Relaxed point defects in LaRuOsSi2 (I-4m2)

Each is one defect in a periodic cell, named by the atoms that it adds and removes. Nearby atoms may have rearranged, and its site needn't be the most stable one. Unless it was free, the lattice is the bulk crystal's, which may come from another functional.

One La vacancy (La9Os10Ru10Si20), relaxed in r2SCAN:
49
Lattice="-8.4668 4.2334 0 -6.3501 -6.3501 -5.0017 -4.2334 0 10.0034" pbc="T T T"
Si -8.461 -4.242 -3.621
Ru -6.351 -4.26 -2.521
Ru -10.585 -4.234 -2.519
Os -12.729 -2.117 -2.52
Os -8.475 -2.119 -2.511
Ru -10.595 0.01 -2.501
Si -14.819 -2.118 -1.41
Si -10.611 -2.119 -1.432
Si -6.349 -2.145 -1.434
Si -10.575 2.121 -1.375
La -12.698 -4.232 0
La -8.478 -4.232 -0.007
La -12.706 -0.02 0.001
La -8.474 -0.012 -0.006
La -4.227 -0.01 -0.005
Si -14.839 -2.117 1.429
Si -10.589 -2.14 1.434
Si -6.348 -2.119 1.403
Si -10.578 2.122 1.38
Si -6.357 2.123 1.374
Os -10.583 -4.256 2.525
Ru -16.957 -2.115 2.514
Ru -12.71 -2.121 2.515
Ru -8.462 -2.117 2.504
Ru -4.227 -2.122 2.495
Os -14.825 0.006 2.508
Os -10.589 0.003 2.498
Os -6.34 0.007 2.485
Os -2.094 -0.001 2.489
Ru -8.468 2.141 2.478
Si -12.694 -4.239 3.628
Si -8.473 -4.238 3.623
Si -12.704 0.003 3.599
Si -8.46 0.027 3.568
Si -4.213 0 3.574
La -14.822 -2.107 5.005
La -10.578 -2.105 5.009
La -6.341 -2.097 5.002
La -10.576 2.116 5.01
Si -8.475 -4.239 6.376
Si -12.7 0.025 6.436
Si -8.438 0.002 6.434
Si -4.231 0.002 6.414
Os -8.453 -2.129 7.502
Ru -10.575 0 7.511
Ru -6.32 0.001 7.523
Os -12.698 2.141 7.524
Os -8.465 2.117 7.524
Si -10.588 2.125 8.624

One Ru vacancy (La10Os10Ru9Si20), relaxed in r2SCAN:
49
Lattice="-8.4668 4.2334 0 -6.3501 -6.3501 -5.0017 -4.2334 0 10.0034" pbc="T T T"
La -6.349 -6.331 -4.963
Si -8.406 -4.235 -3.477
Ru -10.571 -4.242 -2.491
Os -12.682 -2.138 -2.501
Os -8.487 -2.097 -2.5
Ru -10.597 0.008 -2.492
Si -6.351 -2.174 -1.525
Si -14.82 -2.058 -1.534
Si -10.585 -2.116 -1.369
Si -10.563 2.127 -1.374
La -8.449 -4.239 -0.03
La -12.729 -0.001 -0.035
La -8.452 -0.001 -0.003
La -4.241 0.007 -0.004
Si -14.816 -2.1 1.431
Si -10.587 -2.11 1.389
Si -6.358 -2.136 1.418
Si -10.595 2.092 1.38
Si -6.336 2.097 1.391
Os -10.585 -4.231 2.474
Ru -16.937 -2.114 2.505
Ru -12.697 -2.11 2.508
Ru -8.475 -2.122 2.501
Ru -4.242 -2.129 2.496
Os -14.824 0 2.537
Os -10.587 -0.004 2.5
Os -6.355 -0.009 2.5
Os -2.14 -0.027 2.497
Ru -8.466 2.122 2.49
Si -12.682 -4.227 3.591
Si -8.494 -4.234 3.597
Si -12.692 0.001 3.618
Si -8.474 -0.001 3.594
Si -4.252 -0.019 3.616
La -14.817 -2.115 5.008
La -10.582 -2.131 5.044
La -6.359 -2.125 5.004
La -10.57 2.117 4.998
La -6.365 2.118 4.998
Si -12.71 0.02 6.394
Si -8.453 0.02 6.398
Si -4.232 -0.004 6.393
Si -8.528 -4.232 6.527
Os -8.444 -2.095 7.509
Ru -10.581 -0.004 7.496
Ru -6.34 0.005 7.511
Os -12.697 2.121 7.51
Os -8.461 2.124 7.509
Si -10.582 2.117 8.602

One Os vacancy (La10Os9Ru10Si20), relaxed in r2SCAN:
49
Lattice="-8.4668 4.2334 0 -6.3501 -6.3501 -5.0017 -4.2334 0 10.0034" pbc="T T T"
Si -8.477 -4.235 -3.62
Ru -10.58 -4.231 -2.499
Ru -6.344 -4.234 -2.54
Os -12.691 -2.112 -2.502
Os -8.471 -2.125 -2.508
Ru -10.582 -0.003 -2.472
Si -14.808 -2.098 -1.422
Si -10.58 -2.123 -1.386
Si -6.351 -2.134 -1.435
Si -10.584 2.12 -1.389
La -8.429 -4.233 0.033
La -12.725 0.004 0.027
La -8.453 -0.001 0.001
La -4.247 0 0.004
Si -10.582 -2.117 1.37
Si -10.568 2.134 1.387
Si -6.341 2.116 1.407
Si -6.346 -2.171 1.524
Si -14.815 -2.065 1.518
Os -10.565 -4.241 2.492
Ru -16.955 -2.136 2.493
Ru -12.68 -2.135 2.5
Ru -8.485 -2.097 2.5
Ru -4.212 -2.092 2.505
Os -10.601 0.008 2.492
Os -6.351 -0.01 2.511
Os -2.109 0.012 2.507
Ru -8.462 2.123 2.499
Si -8.41 -4.234 3.486
Si -12.756 0.001 3.489
Si -12.689 -4.251 3.607
Si -8.481 0.018 3.607
Si -4.225 0.023 3.622
La -10.575 -6.345 4.999
La -14.818 -2.094 4.96
La -10.582 -2.117 4.994
La -6.35 -2.142 4.963
La -10.575 2.111 5.004
La -6.364 2.117 5.005
Si -8.438 -4.233 6.408
Si -12.719 -0.007 6.413
Si -8.466 0.001 6.404
Si -4.255 -0.008 6.374
Os -8.461 -2.12 7.499
Ru -10.588 -0.006 7.495
Ru -6.352 -0.003 7.497
Os -12.711 2.113 7.491
Os -8.468 2.125 7.509
Si -10.597 2.1 8.604

One Si vacancy (La10Os10Ru10Si19), relaxed in r2SCAN:
49
Lattice="-8.4668 4.2334 0 -6.3501 -6.3501 -5.0017 -4.2334 0 10.0034" pbc="T T T"
Si -8.454 -4.294 -3.52
Ru -10.586 -4.263 -2.48
Ru -6.342 -4.332 -2.468
Os -12.733 -2.214 -2.503
Os -8.471 -2.14 -2.48
Ru -10.574 -0.016 -2.473
Si -6.356 -2.164 -1.406
Si -10.592 -2.138 -1.397
Si -10.584 2.107 -1.388
La -8.439 -4.274 -0.025
La -12.704 -4.217 0.021
La -12.747 -0.066 -0.046
La -8.467 0.019 0.046
La -4.214 -0.017 0.019
Si -10.624 2.071 1.339
Si -10.574 -2.107 1.415
Si -6.361 -2.119 1.415
Si -6.337 2.068 1.366
Si -14.808 -2.122 1.561
Os -10.575 -4.229 2.503
Ru -16.939 -2.121 2.543
Ru -8.471 -2.075 2.527
Ru -4.246 -2.119 2.503
Os -2.073 -0.115 2.516
Os -10.59 0.027 2.507
Os -6.351 0.013 2.52
Ru -12.677 -2.105 2.554
Os -14.812 0.011 2.552
Ru -8.483 2.577 2.578
Si -12.678 -4.242 3.626
Si -8.472 -4.214 3.614
Si -12.69 0.018 3.649
Si -4.221 -0.019 3.621
Si -8.477 0.119 3.564
La -10.578 -6.325 4.968
La -6.368 -2.114 5.022
La -10.575 2.127 5.034
La -10.574 -2.154 5.065
La -14.827 -2.124 5.056
Si -12.695 -0.008 6.427
Si -8.476 0.003 6.438
Si -4.234 -0.006 6.422
Si -8.469 -4.276 6.475
Os -8.466 -2.132 7.526
Ru -10.588 -0.018 7.533
Ru -6.352 -0.005 7.512
Os -12.699 2.111 7.53
Os -8.461 2.106 7.569
Si -10.589 2.1 8.64
